Relaxed structures from a DFT study of an interstitial O2 molecule in amorphous InGaZnO4 (cooled at 270 K/ps)

They can include metastable forms and reference structures, such as a clean host or a free molecule. Learned potentials proposed many of the starting structures, and made any amorphous part.

A periodic cell (Ga24In24O98Zn24, net moment 2 μB), relaxed in r2SCAN:
170
Lattice="12.9055 0 0 0 12.9055 0 0 0 12.9055" pbc="T T T"
Zn 11.836 1.932 0.024
Zn 11.034 11.153 0.043
O 6.097 9.641 0.127
In 10.254 7.728 0.305
O 0.588 0.911 0.395
Ga 4.098 2.85 0.421
O 7.695 6.145 0.489
O 2.956 9.9 0.584
Zn 1.401 11.348 0.737
In 3.647 6.334 0.835
In 0.428 6.937 0.874
O 12.627 10.526 0.885
O 10.647 5.695 0.956
O 5.504 12.441 0.954
O 1.187 4.991 1.177
O 6.726 6.301 1.202
O 9.283 11.318 1.159
O 8.128 3.74 1.278
O 8.531 8.633 1.328
In 9.595 0.517 1.551
O 10.719 2.448 1.645
O 5.519 2.752 1.674
Zn 9.873 4.198 1.849
O 11.713 7.923 1.922
Ga 1.45 1.248 1.987
O 3.021 2.315 1.99
In 6.525 8.683 2.011
O 4.604 7.849 2.108
O 1.904 7.682 2.239
Ga 3.157 9.051 2.208
O 1.972 12.421 2.267
Ga 6.89 3.621 2.528
O 3.787 5.255 2.627
Zn 12.272 9.701 2.575
Zn 6.46 12.031 2.629
Zn 9.088 10.076 2.7
In 2.024 4.156 2.932
O 8.059 0.213 2.956
O 11.21 0.215 3.027
O 0.627 2.539 3.013
Zn 10.72 6.724 3.131
In 4.69 1.797 3.314
O 7.128 10.282 3.279
In 11.592 2.224 3.635
O 6.563 5.107 3.6
O 9.516 5.183 3.602
O 3.683 10.017 3.639
O 4.943 12.725 3.845
O 10.714 10.244 3.851
In 4.723 6.53 3.956
O 6.571 7.626 3.999
O 0.704 9.446 3.978
In 2.924 11.871 3.989
O 6.839 2.485 4.056
O 9.24 7.756 4.119
Ga 8.019 6.295 4.192
In 1.305 7.43 4.216
Ga 11.037 11.99 4.419
Ga 8.156 1.159 4.508
O 9.619 2.3 4.468
O 1.607 5.376 4.595
O 12.117 7.158 4.601
O 4.202 3.095 4.817
O 2.365 0.719 4.929
O 3.25 7.765 5.145
O 11.703 4.167 5.225
O 12.747 11.947 5.231
In 6.909 9.266 5.284
In 6.061 3.987 5.464
In 10.431 8.689 5.541
In 9.585 4.051 5.558
Ga 0.482 10.253 5.593
O 12.629 1.853 5.679
Ga 3.602 9.499 5.721
Zn 5.515 12.288 5.684
O 9.951 12.79 5.673
O 7.253 0.305 5.92
Ga 0.848 0.403 5.937
O 7.964 5.378 5.889
O 4.786 5.616 5.905
Ga 11.967 5.884 5.877
O 5.228 10.395 5.903
O 2.245 10.753 5.918
O 8.713 9.913 6.031
Zn 3.309 2.001 6.111
Zn 2.771 5.194 6.143
Ga 0.282 3.446 6.548
O 12.098 9.445 6.629
Zn 10.853 1.316 6.708
O 10.512 6.669 6.777
O 2.229 3.411 6.928
O 6.559 7.975 6.974
In 8.697 11.75 6.994
O 4.697 0.629 7.083
O 6.635 2.973 7.126
O 0.287 5.258 7.088
O 9.904 2.882 7.264
Zn 8.466 6.376 7.489
O 1.752 0.631 7.563
In 4.82 7 7.569
Ga 6.507 1.209 7.681
O 3.551 8.814 7.785
O 12.06 0.396 7.908
O 3.023 6.059 7.967
Ga 3.4 0.211 8.354
O 12.755 3.064 8.395
Zn 11.462 9.95 8.408
O 7.373 12.606 8.375
O 9.951 11.157 8.5
Zn 11.192 6.88 8.591
O 8.695 7.88 8.627
Ga 0.489 1.39 8.742
Zn 2.045 7.676 8.651
Zn 3.004 4.201 8.763
Ga 7.029 8.573 8.792
Zn 6.7 3.789 8.94
O 8.324 4.898 8.9
O 6.13 10.275 8.899
Ga 0.229 4.998 9.023
O 3.187 11.427 9.01
O 0.372 6.899 9.073
Ga 4.301 9.947 9.066
In 10.139 3.326 9.251
O 6.415 1.87 9.477
O 5.666 7.468 9.502
O 3.322 1.481 9.625
O 4.734 4.064 9.643
O 11.322 5.102 9.573
O 11.193 8.474 9.571
In 11.082 12.526 9.575
O 10.053 1.346 9.924
O 12.36 10.96 9.903
Ga 6.903 11.707 9.903
O 1.631 4.485 10.076
In 1.433 11.213 10.203
O 0.688 0.524 10.333
Ga 4.81 2.252 10.284
O 1.605 9.09 10.259
Zn 9.46 8.456 10.398
Zn 12.804 8.121 10.597
Ga 8.385 5.369 10.707
O 7.482 8.928 10.852
O 4.307 9.536 10.925
O 8.293 11.731 11.094
O 5.61 12.301 11.126
Zn 5.061 5.265 11.208
O 9.46 3.857 11.26
O 6.87 4.553 11.309
Zn 9.149 0.57 11.412
O 9.442 6.671 11.391
Ga 5.785 8.352 11.351
Ga 1.726 0.87 11.81
In 11.136 5.124 11.837
Zn 2.735 8.613 11.78
O 12.458 3.529 12.005
O 2.413 12.013 11.966
O 5.266 2.064 12.06
In 1.571 4.215 12.126
O 12.138 7.06 12.072
O 10.148 9.507 12.074
O 2.619 2.374 12.171
O 4.992 6.948 12.164
Zn 7.801 3.186 12.38
Ga 6.246 0.55 12.505
O 2.111 6.988 12.466
In 4.484 11.084 12.531
O 10.74 0.242 12.589
O 3.791 4.549 12.633
In 8.184 10.192 12.553
O 7.928 1.245 12.754

A periodic cell (Ga24In24O98Zn24, net moment 2 μB), relaxed in HSE06:
170
Lattice="12.9055 0 0 0 12.9055 0 0 0 12.9055" pbc="T T T"
Zn 11.83 1.923 0.032
O 6.108 9.641 0.138
Zn 11.021 11.135 0.07
In 10.253 7.705 0.312
O 0.597 0.914 0.377
Ga 4.1 2.851 0.438
O 7.613 6.221 0.377
O 2.97 9.935 0.599
Zn 1.387 11.383 0.74
In 3.682 6.339 0.82
O 10.606 5.685 0.934
In 0.451 6.952 0.868
O 12.628 10.525 0.9
O 5.517 12.434 0.942
O 1.176 5.004 1.152
O 6.788 6.235 1.232
O 9.255 11.307 1.152
O 8.098 3.749 1.275
O 8.523 8.613 1.342
In 9.584 0.501 1.545
O 10.695 2.436 1.653
O 5.504 2.757 1.706
Zn 9.847 4.194 1.848
O 11.716 7.891 1.916
Ga 1.45 1.279 1.964
O 3.014 2.346 2.015
In 6.526 8.7 2.018
O 4.611 7.865 2.109
Ga 3.155 9.052 2.204
O 1.889 7.707 2.252
O 1.966 12.459 2.263
Ga 6.886 3.621 2.543
O 3.769 5.284 2.619
Zn 12.272 9.671 2.579
Zn 6.448 12.044 2.635
Zn 9.073 10.074 2.693
O 8.052 0.232 2.946
In 1.998 4.187 2.9
O 11.189 0.196 3.024
O 0.599 2.569 2.965
Zn 10.724 6.718 3.157
In 4.679 1.821 3.339
O 7.112 10.285 3.285
In 11.591 2.188 3.607
O 6.555 5.098 3.628
O 9.508 5.173 3.605
O 3.632 10.055 3.627
O 10.699 10.238 3.849
O 4.91 12.749 3.849
In 4.734 6.523 3.952
O 6.576 7.622 3.993
O 0.69 9.428 3.995
In 2.883 11.912 3.988
O 6.854 2.498 4.071
Ga 8.02 6.283 4.208
In 1.305 7.423 4.216
O 9.246 7.735 4.152
Ga 11.031 11.977 4.419
Ga 8.156 1.163 4.505
O 9.641 2.284 4.491
O 1.62 5.377 4.577
O 12.129 7.149 4.607
O 4.225 3.063 4.875
O 2.295 0.708 4.956
O 3.262 7.774 5.117
O 12.733 11.943 5.234
O 11.687 4.203 5.27
In 6.9 9.257 5.283
In 6.063 3.982 5.489
In 10.413 8.705 5.547
O 12.627 1.889 5.638
In 9.59 4.038 5.557
Ga 3.594 9.526 5.618
Ga 0.471 10.251 5.593
Zn 5.505 12.292 5.682
O 9.952 12.781 5.67
O 7.255 0.298 5.91
O 7.987 5.364 5.898
O 4.792 5.622 5.897
Ga 11.952 5.915 5.908
O 5.22 10.388 5.866
O 2.233 10.745 5.909
Ga 0.782 0.406 6.002
O 8.692 9.917 6.029
Zn 3.246 1.984 6.123
Zn 2.783 5.173 6.13
Ga 0.26 3.478 6.536
O 12.08 9.444 6.616
Zn 10.857 1.337 6.656
O 10.518 6.714 6.804
O 2.201 3.429 6.928
O 6.531 7.99 6.966
In 8.687 11.754 6.976
O 4.708 0.609 7.108
O 6.641 2.964 7.139
O 0.284 5.287 7.1
O 9.914 2.883 7.273
Zn 8.504 6.354 7.507
In 4.794 7.033 7.542
O 1.813 0.686 7.564
Ga 6.5 1.2 7.684
O 12.165 0.435 7.807
O 3.527 8.803 7.82
O 3.029 6.062 7.952
Ga 3.426 0.193 8.38
O 12.754 3.082 8.389
Zn 11.45 9.943 8.403
O 9.993 11.216 8.441
O 7.371 12.591 8.364
Zn 11.216 6.886 8.616
O 8.671 7.884 8.626
Ga 0.551 1.44 8.734
Zn 2.043 7.682 8.656
Zn 3.012 4.249 8.779
Ga 7.009 8.565 8.779
O 8.353 4.875 8.894
O 6.12 10.266 8.908
Zn 6.717 3.763 8.965
Ga 0.235 5.007 9.025
O 3.184 11.409 9.011
O 0.38 6.905 9.096
Ga 4.295 9.927 9.079
In 10.18 3.315 9.249
O 6.402 1.844 9.481
O 5.641 7.478 9.486
In 11.161 12.567 9.461
O 11.335 5.097 9.582
O 11.184 8.488 9.585
O 3.333 1.411 9.697
O 4.726 4.033 9.656
O 12.398 11 9.821
O 10.128 1.334 9.926
Ga 6.902 11.699 9.898
O 1.624 4.481 10.088
In 1.445 11.213 10.2
O 0.678 0.558 10.315
Ga 4.812 2.234 10.301
O 1.585 9.11 10.303
Zn 9.443 8.43 10.403
Zn 12.793 8.127 10.613
Ga 8.419 5.337 10.691
O 7.472 8.909 10.861
O 4.313 9.531 10.942
O 8.291 11.695 11.081
O 5.62 12.288 11.132
O 9.493 3.837 11.248
Zn 5.087 5.228 11.224
O 6.897 4.511 11.259
Ga 5.778 8.332 11.333
Zn 9.188 0.51 11.392
O 9.455 6.647 11.382
Ga 1.735 0.872 11.786
In 11.145 5.12 11.846
Zn 2.716 8.669 11.816
O 12.458 3.531 12.022
O 2.394 12.012 11.95
O 5.258 2.053 12.08
In 1.565 4.191 12.131
O 12.151 7.044 12.088
O 10.137 9.476 12.099
O 2.612 2.371 12.205
O 5.044 6.917 12.174
Zn 7.835 3.17 12.377
Ga 6.255 0.545 12.497
O 2.148 7.029 12.503
In 8.18 10.169 12.547
In 4.511 11.076 12.538
O 10.731 0.229 12.624
O 3.791 4.544 12.642
O 7.941 1.227 12.71

A periodic cell (Ga24In24O98Zn24, charge -1, net moment 1 μB), relaxed in r2SCAN:
170
Lattice="12.9055 0 0 0 12.9055 0 0 0 12.9055" pbc="T T T"
Zn 11.827 1.97 0.048
O 6.124 9.605 0.075
Zn 11.032 11.191 0.065
In 10.266 7.745 0.295
O 0.547 0.911 0.429
Ga 4.045 2.814 0.373
O 2.976 9.859 0.56
Zn 1.429 11.282 0.742
In 3.772 6.282 0.845
In 0.443 6.905 0.896
O 12.62 10.539 0.896
O 5.495 12.418 0.912
O 10.623 5.703 0.967
O 9.275 11.367 1.139
O 1.102 4.928 1.215
O 6.095 5.545 1.174
O 7.077 6.424 1.235
O 8.161 3.57 1.34
O 8.613 8.689 1.295
In 9.559 0.569 1.552
O 5.471 2.742 1.596
O 10.733 2.474 1.67
Zn 9.833 4.221 1.867
O 11.725 7.913 1.918
In 6.594 8.522 1.91
Ga 1.425 1.222 2.016
O 2.991 2.288 1.973
O 4.603 7.838 2.112
Ga 3.167 9.028 2.194
O 1.885 7.692 2.253
O 1.956 12.392 2.265
Ga 6.745 3.814 2.373
Zn 12.263 9.69 2.575
Zn 6.437 11.977 2.587
O 3.733 5.246 2.675
Zn 9.071 10.117 2.676
O 8.024 0.185 2.942
O 11.171 0.232 3.041
In 1.994 4.131 2.955
O 0.62 2.5 3.07
Zn 10.698 6.72 3.108
O 7.099 10.223 3.195
In 4.706 1.795 3.266
O 9.499 5.179 3.624
O 3.64 9.996 3.646
In 11.561 2.237 3.661
O 6.527 5.112 3.681
O 10.697 10.248 3.835
O 4.926 12.714 3.808
O 6.75 2.516 3.958
In 4.716 6.534 3.969
O 6.566 7.613 3.992
O 0.676 9.431 3.993
In 2.911 11.86 3.988
O 9.23 7.75 4.107
Ga 8.005 6.293 4.205
In 1.29 7.422 4.216
Ga 8.039 1.226 4.431
Ga 11.024 11.989 4.419
O 9.568 2.272 4.504
O 1.557 5.367 4.62
O 12.097 7.142 4.589
O 4.149 3.075 4.778
O 2.337 0.691 4.935
O 11.674 4.134 5.21
O 3.237 7.749 5.158
In 6.887 9.282 5.215
O 12.746 11.933 5.21
In 6.012 3.955 5.431
In 10.415 8.682 5.522
In 9.548 4.038 5.567
Ga 0.468 10.242 5.602
Zn 5.505 12.296 5.648
O 12.609 1.84 5.702
Ga 3.59 9.492 5.708
O 10.004 12.749 5.733
Ga 11.955 5.853 5.848
O 7.239 0.322 5.882
Ga 0.821 0.386 5.946
O 7.962 5.389 5.914
O 4.757 5.593 5.917
O 5.21 10.407 5.871
O 2.229 10.736 5.935
O 8.689 9.915 5.994
Zn 3.277 1.992 6.082
Zn 2.746 5.2 6.152
Ga 0.271 3.424 6.565
O 12.073 9.434 6.625
Zn 10.829 1.314 6.732
O 10.519 6.651 6.772
O 2.215 3.403 6.922
O 6.524 8.009 6.923
In 8.698 11.734 6.978
O 4.697 0.625 7.057
O 6.667 2.968 7.076
O 0.249 5.232 7.093
O 9.912 2.9 7.288
Zn 8.501 6.363 7.501
O 1.732 0.614 7.563
Ga 6.514 1.205 7.639
In 4.821 6.993 7.56
O 3.554 8.818 7.782
O 12.052 0.384 7.919
O 3.021 6.052 7.979
Ga 3.393 0.23 8.332
O 12.76 3.049 8.419
Zn 11.448 9.919 8.409
O 7.393 12.617 8.35
O 9.93 11.119 8.511
Zn 11.22 6.875 8.569
O 8.716 7.915 8.568
Zn 2.056 7.666 8.661
Ga 7.044 8.593 8.711
Ga 0.481 1.368 8.759
Zn 2.999 4.159 8.761
O 6.145 10.293 8.845
Zn 6.712 3.802 8.879
O 8.314 4.914 8.934
Ga 0.225 4.987 9.033
Ga 4.316 9.972 9.031
O 3.198 11.453 9.015
O 0.373 6.893 9.063
In 10.143 3.329 9.278
O 6.429 1.886 9.431
O 3.328 1.594 9.507
O 5.724 7.467 9.461
O 4.766 4.096 9.605
O 11.321 5.105 9.589
O 11.198 8.448 9.584
In 11.072 12.49 9.57
O 10.073 1.336 9.915
O 12.389 10.938 9.864
Ga 6.927 11.701 9.876
O 1.639 4.497 10.076
Ga 4.827 2.278 10.234
In 1.456 11.173 10.223
O 0.701 0.494 10.339
O 1.637 9.043 10.291
Zn 9.453 8.453 10.381
Zn 12.815 8.103 10.607
Ga 8.353 5.369 10.753
O 7.512 8.972 10.795
O 4.328 9.548 10.877
O 8.312 11.747 11.068
O 5.615 12.276 11.085
Zn 5.05 5.287 11.187
O 9.447 3.858 11.275
Ga 5.829 8.374 11.302
Zn 9.153 0.591 11.407
O 6.845 4.577 11.374
O 9.401 6.685 11.422
Zn 2.849 8.445 11.735
Ga 1.67 0.85 11.855
In 11.117 5.129 11.857
O 5.21 2.022 12.008
O 12.45 3.539 11.985
O 4.845 7.032 12.022
O 10.18 9.535 12.049
O 2.405 12.004 11.98
O 2.562 2.368 12.143
In 1.563 4.256 12.136
O 12.149 7.045 12.083
Zn 7.778 3.207 12.42
Ga 6.226 0.538 12.462
O 2.129 6.885 12.511
In 8.213 10.208 12.531
In 4.495 11.044 12.504
O 10.73 0.283 12.601
O 3.768 4.525 12.595
O 7.897 1.244 12.712

A periodic cell (Ga24In24O98Zn24, charge -1, net moment 1 μB), relaxed in HSE06:
170
Lattice="12.9055 0 0 0 12.9055 0 0 0 12.9055" pbc="T T T"
Zn 11.819 1.957 0.052
O 6.136 9.6 0.083
Zn 11.022 11.166 0.084
In 10.256 7.716 0.301
O 0.558 0.918 0.408
Ga 4.051 2.818 0.392
O 2.987 9.903 0.575
Zn 1.415 11.325 0.743
In 3.813 6.29 0.828
O 10.595 5.687 0.942
In 0.467 6.927 0.882
O 12.623 10.536 0.91
O 5.511 12.408 0.904
O 9.252 11.351 1.128
O 1.094 4.951 1.178
O 6.113 5.542 1.206
O 8.147 3.556 1.34
O 7.074 6.409 1.276
O 8.609 8.669 1.299
In 9.554 0.547 1.545
O 5.458 2.747 1.631
O 10.714 2.456 1.676
Zn 9.818 4.214 1.867
O 11.723 7.884 1.906
In 6.596 8.521 1.907
Ga 1.426 1.26 1.99
O 2.986 2.324 1.998
O 4.601 7.857 2.115
Ga 3.16 9.033 2.188
O 1.856 7.732 2.264
O 1.951 12.436 2.258
Ga 6.754 3.798 2.396
Zn 12.263 9.659 2.577
Zn 6.43 11.983 2.595
O 3.708 5.28 2.665
Zn 9.058 10.11 2.664
O 8.023 0.197 2.936
In 1.964 4.169 2.916
O 11.153 0.214 3.04
O 0.592 2.539 3.016
Zn 10.703 6.718 3.131
O 7.085 10.215 3.193
In 4.698 1.818 3.296
In 11.561 2.202 3.636
O 9.497 5.173 3.625
O 3.584 10.042 3.627
O 6.527 5.095 3.705
O 10.682 10.243 3.833
O 4.893 12.737 3.813
O 6.76 2.519 3.974
In 4.728 6.524 3.958
O 6.572 7.603 3.985
O 0.658 9.416 4.014
In 2.867 11.906 3.986
O 9.234 7.733 4.138
Ga 8.008 6.28 4.217
In 1.29 7.418 4.216
Ga 8.046 1.226 4.431
Ga 11.017 11.976 4.42
O 9.585 2.264 4.519
O 1.567 5.371 4.601
O 12.107 7.138 4.593
O 4.174 3.042 4.842
O 2.259 0.683 4.963
O 3.25 7.763 5.126
O 11.663 4.171 5.249
In 6.883 9.272 5.207
O 12.727 11.929 5.221
In 6.015 3.95 5.455
In 10.397 8.701 5.526
In 9.558 4.03 5.565
Ga 3.581 9.521 5.603
Ga 0.455 10.242 5.605
Zn 5.496 12.297 5.645
O 12.606 1.879 5.659
O 10.001 12.748 5.728
O 5.205 10.397 5.827
O 7.24 0.316 5.874
O 7.989 5.376 5.92
O 4.764 5.601 5.904
Ga 11.939 5.886 5.875
O 2.216 10.729 5.928
Ga 0.749 0.387 6.019
O 8.669 9.924 5.992
Zn 3.208 1.975 6.095
Zn 2.761 5.178 6.13
Ga 0.249 3.462 6.548
O 12.053 9.433 6.614
Zn 10.835 1.339 6.681
O 10.521 6.692 6.793
O 2.187 3.425 6.925
O 6.502 8.024 6.91
In 8.689 11.743 6.962
O 4.707 0.601 7.081
O 6.665 2.958 7.09
O 0.244 5.265 7.102
O 9.921 2.903 7.296
Zn 8.525 6.343 7.519
In 4.794 7.033 7.523
O 1.8 0.675 7.561
Ga 6.505 1.194 7.642
O 12.168 0.427 7.812
O 3.525 8.806 7.813
O 3.025 6.062 7.956
O 7.385 12.599 8.34
Ga 3.424 0.2 8.357
O 12.758 3.07 8.407
Zn 11.431 9.918 8.404
O 9.975 11.191 8.456
Zn 11.239 6.88 8.588
O 8.69 7.918 8.567
Ga 0.555 1.428 8.748
Zn 2.05 7.678 8.659
Ga 7.021 8.587 8.698
Zn 3.013 4.237 8.777
Zn 6.723 3.772 8.906
O 8.328 4.896 8.935
O 6.128 10.284 8.857
Ga 0.23 4.997 9.032
Ga 4.306 9.94 9.049
O 3.189 11.422 9.01
O 0.381 6.899 9.084
In 10.179 3.32 9.276
O 6.412 1.859 9.435
O 5.685 7.491 9.435
In 11.164 12.541 9.456
O 3.334 1.487 9.604
O 4.754 4.055 9.624
O 11.332 5.101 9.594
O 11.186 8.461 9.589
O 12.424 10.978 9.785
O 10.143 1.325 9.912
Ga 6.919 11.693 9.871
O 1.629 4.493 10.087
In 1.463 11.177 10.214
O 0.671 0.536 10.322
Ga 4.823 2.249 10.255
O 1.609 9.069 10.327
Zn 9.435 8.423 10.384
Zn 12.798 8.111 10.617
Ga 8.383 5.337 10.747
O 7.5 8.95 10.801
O 4.327 9.538 10.902
O 8.303 11.709 11.056
O 5.62 12.266 11.094
Zn 5.082 5.238 11.211
O 9.483 3.84 11.262
O 6.878 4.524 11.34
Ga 5.822 8.353 11.289
Zn 9.193 0.524 11.383
O 9.406 6.663 11.419
Ga 1.675 0.853 11.824
Zn 2.802 8.54 11.784
In 11.133 5.121 11.863
O 5.212 2.015 12.033
O 12.452 3.534 11.995
O 4.94 6.979 12.044
O 2.378 12.006 11.958
In 1.559 4.22 12.138
O 12.162 7.027 12.091
O 10.173 9.5 12.068
O 2.563 2.359 12.176
Zn 7.814 3.177 12.416
Ga 6.237 0.531 12.46
In 8.211 10.181 12.523
In 4.528 11.036 12.515
O 10.723 0.266 12.63
O 3.76 4.52 12.606
O 2.18 6.951 12.553
O 7.915 1.217 12.671

A periodic cell (Ga24In24O98Zn24, charge -2), relaxed in r2SCAN:
170
Lattice="12.9055 0 0 0 12.9055 0 0 0 12.9055" pbc="T T T"
Zn 11.831 1.944 0.034
O 6.122 9.575 0.078
Zn 11.029 11.185 0.081
In 10.24 7.715 0.314
O 0.549 0.872 0.404
Ga 4.008 2.793 0.423
O 2.974 9.888 0.57
Zn 1.421 11.291 0.727
O 5.91 5.653 0.881
In 3.75 6.295 0.88
O 7.019 6.623 0.897
In 0.408 6.868 0.927
O 12.617 10.527 0.901
O 5.534 12.394 0.925
O 10.623 5.68 0.974
O 9.271 11.368 1.142
O 8.073 3.712 1.233
O 1.067 4.902 1.271
O 8.646 8.709 1.32
In 9.524 0.558 1.531
O 10.67 2.455 1.638
O 5.465 2.853 1.627
Zn 9.765 4.204 1.856
O 11.706 7.903 1.93
In 6.612 8.439 1.917
Ga 1.445 1.206 1.979
O 3.023 2.245 2.021
Ga 6.557 4.284 1.977
O 4.57 7.864 2.146
O 1.872 7.705 2.239
Ga 3.147 9.061 2.207
O 1.955 12.378 2.26
Zn 12.266 9.676 2.578
Zn 6.423 11.956 2.629
O 3.715 5.246 2.702
Zn 9.063 10.129 2.688
O 8.018 0.168 2.963
O 11.159 0.195 3.007
O 0.604 2.482 3.009
In 2.007 4.09 2.977
Zn 10.685 6.718 3.126
O 7.1 10.196 3.207
In 4.85 1.862 3.319
In 11.562 2.192 3.612
O 6.521 5.112 3.624
O 9.488 5.182 3.604
O 3.603 10.037 3.666
O 10.69 10.237 3.842
O 4.917 12.738 3.845
In 4.718 6.536 3.971
O 6.557 7.611 4.035
O 0.676 9.412 3.994
In 2.891 11.915 4.015
O 9.212 7.745 4.141
O 6.738 2.406 4.189
Ga 7.986 6.281 4.194
In 1.292 7.394 4.208
Ga 11.027 11.98 4.413
Ga 8.065 1.169 4.49
O 9.597 2.242 4.479
O 1.562 5.341 4.631
O 12.093 7.153 4.586
O 4.109 3.1 4.808
O 2.235 0.667 5.005
O 3.235 7.744 5.141
O 11.654 4.18 5.216
In 6.931 9.282 5.239
O 12.738 11.919 5.212
In 6.047 3.936 5.446
In 9.537 4.014 5.519
In 10.412 8.697 5.536
O 12.606 1.883 5.643
Ga 0.475 10.232 5.598
Ga 3.594 9.496 5.667
Zn 5.528 12.286 5.672
O 10.018 12.756 5.729
O 7.948 5.355 5.887
O 4.801 5.594 5.919
Ga 11.919 5.894 5.867
O 5.229 10.381 5.878
O 7.285 0.238 5.953
O 2.224 10.713 5.968
Ga 0.72 0.375 6.08
Zn 3.204 1.984 6.067
Zn 2.806 5.162 6.123
O 8.714 9.934 6.068
Ga 0.25 3.481 6.501
O 12.082 9.425 6.629
Zn 10.854 1.336 6.7
O 10.491 6.695 6.777
O 2.188 3.429 6.942
O 6.629 7.966 6.949
O 4.729 0.601 7.108
O 0.245 5.28 7.072
In 8.748 11.767 7.052
O 6.604 2.991 7.183
O 9.878 2.878 7.255
Zn 8.461 6.368 7.475
O 1.835 0.715 7.589
In 4.876 6.993 7.554
Ga 6.512 1.213 7.702
O 12.23 0.43 7.784
O 3.606 8.786 7.764
O 3.056 6.063 7.957
Ga 3.441 0.189 8.371
O 12.704 3.098 8.36
Zn 11.495 9.958 8.414
O 7.455 12.666 8.435
O 10.081 11.262 8.545
Zn 11.159 6.918 8.589
Zn 2.069 7.646 8.623
O 8.776 7.883 8.615
Ga 0.589 1.501 8.746
Zn 2.978 4.256 8.784
Ga 7.107 8.58 8.756
O 6.216 10.294 8.823
O 8.321 4.913 8.895
Zn 6.663 3.788 9.014
Ga 0.189 5.003 9.001
O 0.371 6.896 9.041
Ga 4.396 9.926 9.002
O 3.238 11.377 8.953
In 10.135 3.343 9.233
O 6.346 1.846 9.509
O 5.754 7.476 9.459
O 11.293 5.132 9.574
O 11.243 8.497 9.603
In 11.338 12.604 9.563
O 3.265 1.358 9.734
O 4.659 4.031 9.697
O 12.563 10.962 9.772
O 10.143 1.34 9.873
Ga 6.923 11.708 9.903
O 1.572 4.463 10.069
In 1.598 11.022 10.235
Ga 4.739 2.229 10.311
O 1.698 8.923 10.288
O 0.491 0.672 10.355
Zn 9.501 8.472 10.418
Zn 12.841 8.038 10.617
Ga 8.367 5.391 10.706
O 7.527 8.942 10.809
O 4.364 9.574 10.855
O 8.29 11.717 11.107
O 5.606 12.268 11.106
O 9.444 3.858 11.234
O 6.844 4.511 11.195
Zn 9.195 0.531 11.334
Zn 5.062 5.241 11.325
Ga 5.844 8.363 11.343
O 9.423 6.675 11.409
Zn 2.942 8.253 11.647
Ga 1.642 0.868 11.78
In 11.106 5.115 11.861
O 4.655 7.09 11.907
O 2.369 12.016 11.929
O 12.442 3.544 12.011
O 5.186 1.996 12.081
O 12.134 7.031 12.095
O 10.183 9.522 12.067
O 2.518 2.377 12.185
In 1.55 4.294 12.157
Zn 7.824 3.183 12.338
Ga 6.247 0.526 12.473
O 2.066 6.786 12.516
In 4.513 11.018 12.522
O 10.734 0.259 12.577
O 3.726 4.509 12.641
In 8.209 10.185 12.561
O 7.933 1.231 12.664
